Relaxed structures from a DFT study of a vacancy of Sn beside a vacancy of S in free-standing monolayer 1T-SnS2

They can include metastable forms and reference structures, such as a clean host or a free molecule. Learned potentials proposed many of the starting structures, and made any amorphous part.

A slab (S71Sn35), relaxed in HSE06:
106
Lattice="21.9573 0 0 -10.9787 19.0156 0 0 0 19" pbc="T T F"
S 20.015 1.162 7.451
S 18.099 4.4 7.621
S 16.386 1.048 7.768
S 0.1 4.193 7.827
S 14.566 4.251 7.912
S -1.84 7.452 7.87
S 16.403 7.489 7.944
S 7.37 16.74 7.868
S 3.635 16.871 7.942
S 12.767 1.049 7.996
S 3.819 4.255 7.988
S 1.874 7.384 7.968
S 12.778 7.43 8.049
S 3.669 10.544 8.037
S -3.691 10.624 8.037
S 0.001 10.581 8.004
S 1.817 13.72 8.027
S 5.497 13.682 8.017
S 9.109 1.045 8.137
S 7.337 4.201 8.134
S 10.953 4.228 8.064
S 5.526 7.396 8.054
S 9.154 7.398 8.091
S 7.329 10.536 8.071
S 10.989 10.594 8.136
S 14.59 10.66 8.119
S 9.18 13.639 8.07
S -1.862 13.755 8.093
S -0.036 16.896 8.065
S -5.54 13.811 8.202
S -3.726 16.903 8.194
S 5.404 1.016 8.291
S 12.752 13.929 8.34
S -7.454 16.946 8.403
S 1.628 1.019 8.566
Sn 19.937 3.21 8.72
S 10.754 17.337 8.673
Sn 18.443 0.024 8.971
Sn 16.452 3.151 9.224
Sn 2.056 3.206 9.318
Sn -0.028 6.308 9.286
Sn 18.273 6.375 9.279
Sn 3.706 19.011 9.349
Sn 12.82 3.159 9.44
Sn 14.636 6.342 9.413
Sn -1.841 9.516 9.417
Sn 1.813 9.493 9.449
Sn 5.482 15.861 9.375
Sn 3.687 6.34 9.464
Sn 7.339 6.329 9.546
Sn 10.991 6.333 9.525
Sn -5.504 9.54 9.48
Sn 5.487 9.49 9.509
Sn 7.296 12.631 9.509
Sn -0.014 12.681 9.494
Sn 3.646 12.671 9.474
Sn 9.075 15.684 9.484
Sn 1.824 15.846 9.463
Sn 0.013 19.009 9.513
Sn 5.558 3.131 9.637
Sn 9.178 3.157 9.571
Sn 9.158 9.5 9.552
Sn 12.812 9.514 9.557
Sn -3.68 12.702 9.563
Sn 10.999 12.676 9.647
Sn -1.848 15.855 9.572
Sn -3.682 19.01 9.646
Sn -7.337 12.726 9.651
Sn -5.53 15.893 9.733
Sn 3.503 0.019 9.924
Sn -9.15 15.967 10.056
S 9.614 18.071 10.306
S 18.467 2.107 10.484
S -1.853 5.103 10.55
S 16.522 5.224 10.738
S 5.693 18.03 10.671
S 14.742 2.11 10.795
S 1.742 5.184 10.804
S -3.639 8.387 10.841
S -0.025 8.37 10.828
S 12.862 5.264 10.911
S 3.619 8.417 10.929
S 14.668 8.412 10.932
S -1.816 11.579 10.937
S 1.823 11.596 10.92
S 3.683 14.813 10.884
S 7.249 14.793 10.93
S 1.931 17.968 10.886
S 11.058 2.111 10.965
S 5.48 5.318 10.983
S 9.18 5.291 11.001
S 10.988 8.434 10.996
S 7.308 8.451 10.984
S -5.464 11.571 11.01
S 5.459 11.606 10.954
S 9.106 11.606 11.011
S 0.033 14.781 10.956
S -1.755 17.958 11.022
S 7.396 2.137 11.087
S 3.685 2.279 11.125
S 12.806 11.583 11.075
S -3.623 14.77 11.064
S 10.815 14.768 11.133
S -7.261 14.697 11.233
S -5.402 17.983 11.18
S -8.919 17.864 11.549

A slab (S71Sn35), relaxed in HSE06:
106
Lattice="21.9573 0 0 -10.9787 19.0156 0 0 0 19" pbc="T T F"
S 2.03 1.146 7.705
S 3.837 4.389 7.816
S 9.087 13.601 7.942
S 10.932 16.834 7.884
S -7.295 16.873 7.889
S 5.556 1.064 7.962
S 7.386 4.247 8.022
S 1.825 7.401 8.034
S 5.528 7.445 8.042
S -5.462 13.707 8.016
S 12.801 13.721 8.02
S -3.623 16.875 8.007
S 9.202 1.056 8.068
S -0.113 4.119 8.126
S 11.014 4.222 8.116
S -1.846 7.325 8.145
S 9.176 7.401 8.075
S 12.825 7.382 8.114
S 16.484 7.353 8.144
S -3.642 10.521 8.097
S -0.003 10.542 8.096
S 10.985 10.546 8.063
S 14.65 10.539 8.076
S 3.665 10.57 8.093
S 7.311 10.558 8.079
S -1.806 13.709 8.077
S 1.839 13.737 8.124
S 5.48 13.756 8.117
S 0.039 16.893 8.117
S 12.856 1.047 8.18
S 18.288 4.142 8.238
S 14.657 4.197 8.198
S 3.69 16.932 8.23
S 7.298 17.097 8.288
S 16.554 1.025 8.362
Sn 2.061 3.168 8.984
Sn 9.246 15.739 9.174
Sn -7.459 19.005 9.323
Sn 5.531 3.139 9.399
Sn 3.698 6.35 9.448
Sn -5.542 15.876 9.433
Sn -9.218 16.009 9.384
Sn -3.691 19.001 9.447
S 21.138 1.058 9.512
Sn 9.142 3.162 9.526
Sn 0.05 6.297 9.511
Sn 7.335 6.34 9.499
Sn 1.833 9.493 9.525
Sn 5.508 9.507 9.534
Sn 9.161 9.516 9.526
Sn 12.811 9.534 9.537
Sn -7.33 12.724 9.471
Sn -3.676 12.686 9.512
Sn 7.33 12.664 9.53
Sn 11.014 12.697 9.474
Sn -1.86 15.841 9.514
Sn 12.771 3.172 9.621
Sn 10.976 6.348 9.557
Sn 14.62 6.367 9.601
Sn 18.285 6.353 9.634
Sn -5.493 9.527 9.551
Sn -1.822 9.497 9.563
Sn -0.012 12.666 9.553
Sn 3.652 12.66 9.562
Sn 1.809 15.824 9.609
Sn 5.494 15.798 9.633
Sn -0.034 19.002 9.567
Sn 16.391 3.201 9.738
Sn 3.588 19.003 9.714
Sn 19.996 3.218 9.77
Sn 7.093 18.974 10.039
S 3.577 2.182 10.745
S 1.871 5.134 10.783
S -5.518 17.999 10.833
S 7.295 2.118 10.926
S 5.493 5.255 10.887
S -7.352 14.808 10.862
S -3.694 14.801 10.932
S 7.433 14.845 10.915
S 10.903 14.849 10.858
S -9.035 17.945 10.865
S 9.38 18.766 10.891
S 10.939 2.107 11.025
S 9.143 5.284 10.978
S 12.797 5.298 11.044
S 0.02 8.402 10.98
S 3.663 8.418 10.955
S 7.332 8.445 10.975
S -3.647 8.454 11.037
S 10.983 8.464 10.99
S 14.633 8.484 11.015
S -5.496 11.631 10.961
S -1.84 11.611 10.991
S 1.822 11.59 10.997
S 5.504 11.623 10.995
S 9.174 11.639 10.953
S 12.804 11.648 10.959
S -0.032 14.772 11.009
S -1.866 17.955 10.962
S 14.562 2.112 11.141
S -1.77 5.265 11.112
S 16.445 5.347 11.101
S 3.65 14.748 11.053
S 1.764 17.935 11.088
S 18.143 2.216 11.261
S 5.35 17.854 11.295

A slab (S71Sn35, charge -1, net moment 1 μB), relaxed in r2SCAN+rVV10:
106
Lattice="21.931 0 0 -10.9655 18.9928 0 0 0 19" pbc="T T F"
S 20.043 1.11 7.629
S 18.098 4.363 7.637
S 16.401 1.036 7.813
S 0.066 4.19 7.768
S -1.842 7.424 7.825
S 12.764 1.047 7.944
S 14.562 4.237 7.884
S 3.81 4.26 7.86
S 1.865 7.383 7.879
S 16.395 7.46 7.895
S 0 10.559 7.93
S 7.331 16.779 7.86
S 3.637 16.851 7.908
S 9.112 1.043 8.031
S 7.337 4.204 8.016
S 10.951 4.223 7.985
S 5.52 7.399 7.954
S 9.148 7.397 8.001
S 12.771 7.417 7.979
S 3.665 10.539 7.956
S 7.324 10.546 7.998
S -3.676 10.588 7.963
S 14.591 10.616 8.031
S -1.847 13.724 8.003
S 1.818 13.702 7.957
S 5.487 13.68 7.96
S 9.159 13.682 8.047
S -0.023 16.87 7.985
S 5.418 1.019 8.134
S 10.972 10.584 8.054
S -5.509 13.765 8.082
S -3.695 16.87 8.073
S 12.765 13.83 8.185
S -7.372 16.915 8.211
S 10.959 16.98 8.296
S 1.632 1.001 8.374
Sn 19.914 3.186 8.814
Sn 2.036 3.181 9.181
Sn -0.016 6.297 9.239
Sn 7.468 18.982 9.16
Sn 16.424 3.134 9.254
Sn 18.249 6.351 9.267
Sn 3.696 18.981 9.348
Sn 12.799 3.154 9.406
Sn 3.684 6.33 9.37
Sn 14.615 6.335 9.38
Sn -5.497 9.521 9.429
Sn -1.835 9.497 9.369
Sn 1.82 9.484 9.384
Sn 5.49 9.493 9.436
Sn -0.008 12.663 9.431
Sn 3.656 12.663 9.421
Sn 1.831 15.826 9.416
Sn 5.504 15.845 9.367
Sn 0.008 18.981 9.449
Sn 5.54 3.123 9.508
Sn 9.159 3.153 9.483
Sn 7.329 6.326 9.454
Sn 10.974 6.332 9.458
Sn 9.148 9.506 9.484
Sn 12.793 9.515 9.491
Sn -3.675 12.681 9.483
Sn 7.312 12.657 9.467
Sn -1.844 15.832 9.489
Sn 9.135 15.802 9.496
Sn -3.681 18.979 9.531
Sn -7.331 12.711 9.555
Sn 10.979 12.694 9.575
Sn -5.533 15.866 9.611
Sn -7.471 18.988 9.749
Sn -9.198 15.966 9.805
S 18.378 2.156 10.595
S -1.822 5.111 10.576
S 1.761 5.164 10.727
S 16.485 5.24 10.75
S 5.58 17.986 10.749
S 9.243 18.004 10.658
S 14.677 2.115 10.813
S -3.629 8.377 10.819
S -0.012 8.362 10.791
S 11.014 2.109 10.917
S 5.473 5.298 10.892
S 9.156 5.282 10.933
S 12.827 5.264 10.881
S 3.622 8.398 10.864
S 7.299 8.431 10.921
S 10.971 8.422 10.943
S 14.644 8.407 10.898
S -1.813 11.566 10.888
S 1.823 11.576 10.874
S 5.456 11.585 10.908
S 0.023 14.76 10.907
S 3.667 14.782 10.863
S 7.256 14.768 10.908
S 1.886 17.943 10.865
S 7.365 2.133 10.99
S 3.664 2.256 10.99
S -5.454 11.559 10.951
S 9.107 11.581 10.972
S 12.796 11.566 11.011
S -3.625 14.756 10.985
S -1.771 17.938 10.952
S -7.272 14.704 11.094
S 10.875 14.726 11.1
S -5.403 17.969 11.065
S -8.903 17.825 11.371

A slab (S71Sn35, charge -1, net moment 1 μB), relaxed in r2SCAN+rVV10:
106
Lattice="21.931 0 0 -10.9655 18.9928 0 0 0 19" pbc="T T F"
S 1.888 1.138 7.796
S 3.839 4.381 7.816
S 10.965 16.661 7.759
S 5.513 1.067 7.948
S -7.286 16.868 7.872
S 9.162 1.062 8.038
S 7.375 4.247 8.011
S 1.822 7.393 8.034
S 5.522 7.441 8.033
S -5.457 13.69 7.996
S -1.815 13.695 8.044
S 9.09 13.654 7.976
S 12.817 13.67 7.991
S -3.635 16.862 7.982
S 12.801 1.056 8.11
S -0.062 4.176 8.065
S 10.999 4.226 8.092
S -1.843 7.337 8.119
S 16.488 7.314 8.147
S 9.168 7.397 8.068
S 12.821 7.371 8.11
S -3.64 10.513 8.073
S -0.006 10.534 8.066
S 10.976 10.536 8.054
S 14.647 10.501 8.064
S 3.664 10.555 8.068
S 7.313 10.555 8.066
S 1.826 13.711 8.069
S 5.472 13.721 8.065
S 0.008 16.875 8.061
S 3.64 16.895 8.109
S 7.242 16.998 8.091
S 16.44 1.079 8.184
S 14.659 4.206 8.174
S 18.357 4.082 8.297
S 20.579 0.46 9.009
Sn 2.037 3.2 9.001
Sn 9.239 15.862 9.275
Sn -7.478 18.988 9.336
Sn 5.517 3.142 9.405
Sn -5.54 15.855 9.425
Sn -9.206 15.962 9.361
Sn -3.703 18.982 9.441
Sn 9.136 3.161 9.518
Sn 0.022 6.287 9.527
Sn 7.329 6.341 9.502
Sn 3.689 6.355 9.456
Sn 1.831 9.489 9.518
Sn 5.509 9.514 9.532
Sn 9.155 9.519 9.531
Sn 12.802 9.517 9.543
Sn -7.319 12.691 9.473
Sn -3.672 12.668 9.501
Sn -0.011 12.653 9.527
Sn 3.655 12.659 9.532
Sn 7.342 12.687 9.52
Sn 10.991 12.705 9.464
Sn -1.86 15.824 9.494
Sn 1.808 15.814 9.546
Sn 5.487 15.807 9.542
Sn -0.035 18.982 9.533
Sn 12.776 3.164 9.591
Sn 10.974 6.341 9.559
Sn 14.625 6.334 9.613
Sn -5.474 9.494 9.554
Sn -1.821 9.48 9.553
Sn 3.603 18.978 9.607
Sn 16.423 3.158 9.708
Sn -3.631 6.304 9.653
Sn 7.16 18.973 9.713
Sn 20.113 3.096 9.876
S 9.364 18.217 10.713
S 3.574 2.174 10.766
S 1.868 5.136 10.819
S -9.087 17.921 10.845
S -5.524 17.976 10.847
S 7.283 2.114 10.935
S 5.487 5.256 10.907
S -7.343 14.794 10.867
S -3.69 14.787 10.933
S 10.939 14.817 10.884
S 7.4 14.862 10.917
S 10.927 2.101 11.015
S 9.133 5.276 10.992
S 0.031 8.418 10.992
S 3.668 8.422 10.973
S 7.325 8.441 10.992
S -3.647 8.453 11.047
S 10.971 8.452 11.01
S 14.622 8.456 11.037
S -5.488 11.618 10.972
S -1.834 11.606 10.989
S 1.828 11.596 10.99
S 5.504 11.631 10.994
S 9.166 11.631 10.973
S 12.79 11.627 10.97
S -0.026 14.764 10.987
S 3.647 14.753 11.006
S -1.868 17.937 10.954
S 1.773 17.918 11.031
S 14.548 2.088 11.094
S 12.78 5.278 11.055
S 16.444 5.289 11.122
S 5.385 17.868 11.108
S 18.102 2.016 11.241
S -1.776 5.366 11.152

A slab (S71Sn35, charge -1, net moment 1 μB), relaxed in r2SCAN+rVV10:
106
Lattice="21.931 0 0 -10.9655 18.9928 0 0 0 19" pbc="T T F"
S 2.02 1.131 7.778
S 3.805 4.359 7.888
S 9.118 13.657 7.943
S 10.979 16.839 7.856
S -7.266 16.857 7.911
S 5.538 1.062 7.997
S 7.354 4.246 8.04
S -5.445 13.686 8.019
S 5.472 13.711 8.029
S 12.813 13.714 8.012
S -3.628 16.855 8.009
S 0.002 16.867 8.048
S 3.636 16.894 8.047
S 7.278 16.926 7.979
S 9.151 1.063 8.051
S 12.76 1.066 8.077
S 16.317 1.132 8.077
S 10.97 4.238 8.085
S 14.611 4.238 8.126
S 16.481 7.341 8.124
S 1.811 7.357 8.076
S 5.508 7.43 8.06
S 9.152 7.407 8.071
S 12.797 7.398 8.092
S -3.629 10.497 8.093
S -0.004 10.504 8.09
S 3.652 10.533 8.075
S 14.643 10.528 8.068
S 7.31 10.56 8.057
S 10.974 10.555 8.05
S -1.811 13.678 8.056
S 1.82 13.693 8.055
S -0.116 4.057 8.202
S 18.326 4.112 8.215
S -1.829 7.295 8.157
Sn 2.039 3.135 9.103
Sn 9.24 15.862 9.202
Sn -9.198 15.989 9.403
Sn -7.426 18.973 9.378
Sn 14.57 0.004 9.535
Sn 5.52 3.137 9.456
Sn 9.13 3.164 9.534
Sn 3.688 6.339 9.506
Sn 7.324 6.345 9.523
Sn 1.83 9.472 9.546
Sn 5.506 9.518 9.537
Sn 9.15 9.533 9.525
Sn 12.792 9.534 9.536
Sn -0.003 12.644 9.535
Sn -7.315 12.703 9.487
Sn -3.662 12.657 9.522
Sn 3.659 12.661 9.517
Sn 7.341 12.704 9.49
Sn 10.991 12.725 9.469
Sn -5.521 15.846 9.462
Sn -1.845 15.816 9.502
Sn 1.821 15.816 9.511
Sn 5.498 15.833 9.466
Sn -3.677 18.977 9.477
Sn -0.028 18.984 9.524
Sn 18.168 0.022 9.589
Sn 12.755 3.171 9.566
Sn 16.369 3.164 9.634
Sn 0.029 6.251 9.583
Sn 18.268 6.296 9.637
Sn 10.961 6.352 9.553
Sn 14.6 6.352 9.579
Sn -5.48 9.495 9.555
Sn -1.818 9.461 9.582
S 21.314 0.988 9.844
Sn 19.965 3.103 9.848
S 3.596 2.154 10.841
S 1.872 5.126 10.883
S -7.328 14.782 10.9
S 7.405 14.899 10.863
S 10.913 14.859 10.878
S -9 17.907 10.924
S -5.485 17.964 10.891
S 9.363 18.537 10.931
S 7.297 2.117 10.974
S 10.93 2.109 11.012
S 5.495 5.259 10.951
S 9.134 5.288 11.002
S 12.767 5.288 11.034
S 0.023 8.392 11.03
S 3.668 8.426 10.998
S 7.325 8.46 10.998
S 10.964 8.469 11.004
S 14.61 8.468 11.022
S -5.48 11.603 10.985
S -1.823 11.592 11.008
S 1.836 11.594 10.995
S 5.511 11.647 10.981
S 12.782 11.644 10.973
S 9.155 11.655 10.959
S -3.666 14.775 10.956
S -0.002 14.763 10.98
S 3.673 14.776 10.962
S -1.835 17.93 10.968
S 1.809 17.922 10.992
S 5.436 17.91 10.998
S 14.525 2.097 11.055
S 16.406 5.301 11.074
S -3.646 8.418 11.056
S 18.063 2.172 11.222
S -1.787 5.231 11.154

A slab (S71Sn35, charge -1, net moment 1 μB), relaxed in r2SCAN+rVV10:
106
Lattice="21.931 0 0 -10.9655 18.9928 0 0 0 19" pbc="T T F"
S 20.014 1.15 7.429
S 18.1 4.384 7.624
S 16.371 1.043 7.755
S 0.123 4.195 7.793
S 14.569 4.243 7.901
S -1.842 7.445 7.853
S 1.88 7.372 7.932
S 16.394 7.466 7.934
S 7.38 16.714 7.853
S 3.626 16.856 7.925
S 12.762 1.04 7.98
S 3.804 4.243 7.962
S 10.941 4.224 8.046
S 5.518 7.389 8.021
S 12.766 7.422 8.04
S 3.678 10.536 8.005
S 7.317 10.531 8.05
S -3.682 10.611 8.023
S -0.013 10.578 7.977
S 1.809 13.711 8.004
S 5.501 13.662 7.998
S -0.03 16.878 8.046
S 9.093 1.044 8.117
S 7.339 4.193 8.103
S 9.156 7.38 8.066
S 10.99 10.581 8.125
S 14.568 10.649 8.113
S 9.172 13.626 8.064
S -1.862 13.736 8.074
S -5.542 13.799 8.192
S -3.735 16.887 8.179
S 5.389 1.006 8.268
S 12.74 13.894 8.322
S -7.441 16.932 8.387
S 1.587 1.004 8.566
Sn 19.948 3.187 8.741
S 10.771 17.312 8.664
Sn 18.43 0.021 8.967
Sn 16.447 3.143 9.231
Sn 2.031 3.204 9.307
Sn -0.022 6.309 9.283
Sn -3.671 6.358 9.286
Sn 12.812 3.154 9.443
Sn 3.682 6.335 9.445
Sn 14.625 6.33 9.422
Sn -1.839 9.506 9.415
Sn 1.813 9.486 9.433
Sn 5.476 15.841 9.379
Sn 3.707 18.986 9.355
Sn 7.331 6.322 9.53
Sn 10.981 6.324 9.524
Sn -5.496 9.525 9.49
Sn 5.481 9.479 9.497
Sn 7.289 12.615 9.513
Sn -0.015 12.668 9.487
Sn 3.642 12.657 9.468
Sn 9.069 15.667 9.498
Sn 1.822 15.828 9.46
Sn 0.014 18.988 9.513
Sn 5.542 3.132 9.62
Sn 9.167 3.154 9.564
Sn 9.148 9.487 9.55
Sn 12.799 9.499 9.567
Sn -3.679 12.687 9.566
Sn -1.848 15.839 9.571
Sn -3.682 18.99 9.643
Sn -7.332 12.711 9.659
Sn 10.986 12.656 9.654
Sn -5.53 15.877 9.736
Sn 3.489 0.022 9.925
Sn -9.156 15.956 10.051
S 9.634 18.064 10.299
S 18.445 2.091 10.512
S -1.838 5.106 10.58
S 5.68 18.01 10.697
S 14.74 2.1 10.815
S 1.75 5.189 10.813
S 16.515 5.209 10.763
S -0.03 8.369 10.84
S 12.842 5.261 10.933
S -3.622 8.369 10.861
S 3.623 8.405 10.93
S 1.815 11.591 10.929
S 3.666 14.794 10.901
S 1.931 17.944 10.903
S 11.033 2.109 10.982
S 5.466 5.32 10.983
S 9.169 5.282 11.009
S 7.286 8.438 10.992
S 10.981 8.415 11.016
S 14.644 8.399 10.962
S -5.462 11.567 11.036
S -1.81 11.565 10.951
S 5.454 11.587 10.965
S 9.087 11.597 11.033
S 0.036 14.761 10.969
S 7.244 14.771 10.954
S -1.762 17.946 11.038
S 7.381 2.137 11.092
S 3.66 2.279 11.131
S 12.793 11.565 11.103
S -3.631 14.757 11.083
S -7.262 14.686 11.249
S 10.791 14.748 11.163
S -5.4 17.968 11.197
S -8.918 17.854 11.571

A slab (S71Sn35, charge -1, net moment 3 μB), relaxed in r2SCAN+rVV10:
106
Lattice="21.931 0 0 -10.9655 18.9928 0 0 0 19" pbc="T T F"
S 18.111 4.327 7.834
S 0.023 4.188 7.879
S 3.816 4.297 7.898
S 16.421 1.039 8.023
S 20.156 1.068 8
S -1.863 7.42 7.975
S 1.87 7.409 7.991
S 16.411 7.441 8.042
S 5.496 1.042 8.103
S 9.128 1.049 8.132
S 12.79 1.048 8.105
S 7.354 4.208 8.093
S 10.961 4.222 8.116
S 14.571 4.215 8.051
S 5.516 7.423 8.062
S 9.162 7.4 8.12
S 12.765 7.405 8.111
S -3.674 10.565 8.097
S -0.002 10.568 8.068
S 3.669 10.551 8.09
S 7.326 10.562 8.13
S 14.599 10.581 8.139
S -1.83 13.728 8.127
S 1.817 13.721 8.11
S 5.504 13.712 8.124
S 7.348 16.819 8.085
S -3.673 16.876 8.148
S -0.009 16.867 8.13
S 3.658 16.866 8.097
S 1.705 1.033 8.212
S 10.966 10.557 8.163
S -5.513 13.732 8.16
S 9.15 13.713 8.178
S 12.778 13.741 8.201
S -7.354 16.856 8.164
S 10.956 17 8.403
Sn 19.915 3.2 9.067
Sn 2.02 3.204 9.168
Sn 18.403 0.016 9.429
Sn -0.004 6.308 9.379
Sn 18.251 6.351 9.43
Sn 5.53 3.149 9.533
Sn 16.414 3.143 9.459
Sn 3.68 6.348 9.464
Sn 14.613 6.331 9.535
Sn -1.828 9.494 9.514
Sn 1.823 9.492 9.516
Sn 3.687 18.987 9.539
Sn 3.558 0.029 9.552
Sn 9.153 3.158 9.589
Sn 12.79 3.156 9.564
Sn 7.323 6.333 9.561
Sn 10.968 6.328 9.591
Sn 5.489 9.501 9.566
Sn 9.14 9.496 9.611
Sn 12.791 9.496 9.61
Sn 16.438 9.507 9.565
Sn -3.663 12.67 9.6
Sn -0.002 12.663 9.574
Sn 3.657 12.666 9.576
Sn 7.311 12.659 9.611
Sn 14.61 12.67 9.635
Sn -5.513 15.849 9.627
Sn -1.836 15.828 9.608
Sn 1.835 15.827 9.582
Sn 5.506 15.845 9.567
Sn -3.675 18.99 9.596
Sn 0.005 18.986 9.591
Sn 10.964 12.659 9.666
Sn 9.143 15.808 9.666
Sn 12.764 15.836 9.707
S 18.344 2.182 10.844
S -1.817 5.126 10.765
S 1.803 5.142 10.812
S 3.62 2.204 10.945
S 16.491 5.254 10.929
S -0.004 8.38 10.936
S 14.65 2.116 10.999
S 5.447 5.272 10.975
S 12.803 5.265 11.033
S -3.631 8.389 10.972
S 3.627 8.396 10.986
S 7.294 8.436 11.049
S 14.638 8.428 11.04
S -1.81 11.57 11.029
S 1.811 11.573 11.022
S 3.666 14.787 11.041
S 1.868 17.939 11.039
S 5.555 17.975 10.976
S 9.209 17.962 10.964
S 7.309 2.121 11.053
S 10.979 2.119 11.057
S 9.143 5.27 11.051
S 10.967 8.424 11.072
S -5.481 11.582 11.071
S 5.474 11.583 11.056
S 9.111 11.58 11.099
S 12.81 11.577 11.107
S -7.303 14.764 11.124
S -3.661 14.784 11.077
S 0.006 14.764 11.054
S 7.284 14.76 11.083
S -9.14 17.939 11.117
S -1.843 17.939 11.068
S -5.525 17.97 11.06
S 10.95 14.727 11.166

A slab (S71Sn35, charge -2), relaxed in r2SCAN+rVV10:
106
Lattice="21.931 0 0 -10.9655 18.9928 0 0 0 19" pbc="T T F"
S 0 4.187 7.845
S 3.821 4.304 7.824
S 18.111 4.305 7.826
S -1.852 7.394 7.92
S 1.854 7.394 7.919
S 9.144 1.049 8.048
S 12.79 1.049 8.049
S 7.355 4.224 8.021
S 14.579 4.224 8.024
S 5.525 7.421 7.989
S 16.408 7.421 7.991
S 0.001 10.548 7.987
S -3.665 10.554 8.015
S 3.667 10.554 8.014
S -1.826 13.704 8.031
S 1.828 13.704 8.031
S -3.658 16.856 8.043
S 0.001 16.865 8.035
S 3.66 16.857 8.044
S 1.759 1.029 8.11
S 5.473 1.034 8.054
S 16.46 1.035 8.056
S 20.172 1.031 8.107
S 10.967 4.226 8.053
S 9.155 7.407 8.052
S 12.78 7.406 8.053
S 7.321 10.565 8.065
S 10.967 10.577 8.092
S 14.613 10.565 8.066
S -5.48 13.722 8.061
S 5.482 13.722 8.061
S 9.129 13.732 8.133
S 12.805 13.733 8.133
S 10.967 16.738 8.064
S -7.314 16.89 8.072
S 7.316 16.89 8.072
Sn 2.032 3.169 9.083
Sn 19.901 3.169 9.084
Sn 0.001 6.288 9.31
Sn 3.687 6.333 9.386
Sn 18.246 6.333 9.388
Sn -1.828 9.487 9.436
Sn 1.831 9.487 9.434
Sn 5.532 3.122 9.46
Sn 16.402 3.123 9.464
Sn 9.149 3.155 9.513
Sn 12.785 3.155 9.515
Sn 7.328 6.337 9.483
Sn 10.967 6.342 9.522
Sn 14.606 6.337 9.486
Sn 5.5 9.509 9.489
Sn 9.148 9.531 9.538
Sn 12.786 9.531 9.539
Sn 16.434 9.51 9.491
Sn -3.672 12.675 9.501
Sn 0.001 12.66 9.483
Sn 3.674 12.675 9.5
Sn -1.84 15.825 9.502
Sn 1.843 15.825 9.502
Sn -5.537 15.855 9.544
Sn 5.539 15.855 9.544
Sn -3.682 18.973 9.497
Sn 0.001 18.975 9.505
Sn 3.684 18.973 9.499
Sn -7.334 12.703 9.551
Sn 7.336 12.703 9.55
Sn 10.967 12.739 9.577
Sn -9.226 15.98 9.612
Sn 9.228 15.979 9.611
Sn -7.468 18.971 9.584
Sn 7.471 18.971 9.583
S -1.791 5.134 10.727
S 1.794 5.133 10.726
S 3.631 2.222 10.888
S 18.304 2.221 10.889
S 5.469 5.275 10.891
S 16.464 5.275 10.895
S -3.624 8.385 10.904
S 0.002 8.36 10.853
S 3.627 8.384 10.902
S -1.817 11.569 10.933
S 1.82 11.568 10.932
S 7.328 2.125 10.972
S 10.966 2.108 10.981
S 14.605 2.125 10.975
S 9.136 5.278 10.973
S 12.797 5.278 10.975
S 7.3 8.424 10.969
S 10.966 8.428 10.998
S 14.634 8.425 10.971
S -5.455 11.571 10.977
S 5.458 11.571 10.976
S 9.138 11.584 11.029
S 12.796 11.584 11.03
S -7.286 14.748 11.014
S 7.289 14.748 11.014
S -3.641 14.765 10.974
S 0.001 14.756 10.957
S 3.644 14.764 10.974
S -1.813 17.936 10.964
S 1.815 17.936 10.965
S -5.436 17.973 10.982
S 5.439 17.972 10.982
S 10.967 14.753 11.103
S -8.943 17.858 11.176
S 8.946 17.858 11.174

A slab (S71Sn35, charge +2, net moment 2 μB), relaxed in HSE06:
106
Lattice="21.9573 0 0 -10.9787 19.0156 0 0 0 19" pbc="T T F"
S 3.816 4.305 7.708
S -0.015 4.477 7.693
S 18.226 4.219 7.824
S -1.878 7.49 7.922
S 1.877 7.498 7.895
S 0.962 1.302 8.041
S 7.343 4.206 7.977
S 10.981 4.214 8.037
S 14.633 4.197 8.015
S 9.166 7.407 8.03
S 12.803 7.398 8.041
S 16.439 7.413 7.983
S 5.542 7.454 7.955
S 0.003 10.614 8.026
S 3.699 10.628 8.041
S 5.381 0.967 8.076
S 9.12 1.035 8.064
S 12.805 1.038 8.079
S -3.682 10.606 8.051
S 7.353 10.612 8.084
S 10.984 10.589 8.118
S 14.628 10.574 8.088
S -5.512 13.742 8.126
S -1.837 13.754 8.1
S 1.85 13.764 8.103
S 5.542 13.788 8.146
S -3.689 16.891 8.127
S 0.002 16.898 8.112
S 16.526 0.961 8.157
S 12.804 13.734 8.187
S 9.184 13.8 8.215
S -7.351 16.904 8.177
S 3.704 16.902 8.167
S 7.415 17.01 8.294
S 11.017 17.047 8.513
Sn 1.948 3.38 8.927
Sn -1.833 3.406 9.107
Sn 3.696 6.412 9.32
Sn 0.008 6.462 9.275
S -0.619 1.301 9.352
Sn 5.499 3.145 9.37
Sn 16.455 3.141 9.439
Sn 7.329 6.335 9.431
Sn -3.68 6.394 9.369
Sn 1.85 9.563 9.443
Sn 9.145 3.165 9.481
Sn 12.796 3.167 9.499
Sn 10.977 6.33 9.488
Sn 14.632 6.326 9.457
Sn -5.494 9.512 9.499
Sn 5.513 9.534 9.486
Sn 9.156 9.496 9.53
Sn 12.812 9.487 9.537
Sn -1.838 9.554 9.459
Sn -3.66 12.681 9.55
Sn 0.004 12.695 9.53
Sn -3.666 19.005 9.534
Sn -0.024 19.011 9.537
Sn 14.583 0.001 9.572
Sn 10.989 12.647 9.643
Sn 14.646 12.644 9.594
Sn 3.671 12.693 9.551
Sn 7.344 12.677 9.599
Sn -5.482 15.813 9.596
Sn -1.829 15.844 9.57
Sn 1.824 15.845 9.582
Sn 5.487 15.823 9.651
Sn 12.83 15.765 9.7
Sn -7.292 18.889 9.716
Sn 9.211 15.827 9.765
Sn 7.168 18.909 9.872
S 1.789 5.184 10.64
S 3.422 2.18 10.671
S -1.772 5.245 10.736
S 18.482 2.154 10.792
S 5.413 5.252 10.8
S 7.247 2.128 10.917
S 16.543 5.249 10.851
S 9.117 5.27 10.919
S 12.826 5.27 10.934
S -3.633 8.414 10.901
S 0.016 8.424 10.853
S 3.645 8.416 10.873
S 7.297 8.411 10.931
S 14.668 8.4 10.946
S -9.31 17.991 10.885
S 10.959 2.12 10.958
S 14.663 2.131 10.963
S 10.978 8.413 10.97
S -5.465 11.582 11.003
S -1.817 11.602 10.971
S 1.831 11.603 10.964
S 5.485 11.603 10.996
S 9.14 11.574 11.043
S 12.834 11.561 11.044
S -3.648 14.779 11.029
S -0.003 14.783 11.017
S 3.643 14.771 11.05
S -1.851 17.972 11.003
S 1.798 17.97 11.021
S -7.273 14.752 11.087
S 7.307 14.787 11.115
S -5.472 17.951 11.091
S 11.012 14.704 11.178
S 5.37 17.922 11.191
S 9.056 17.91 11.307
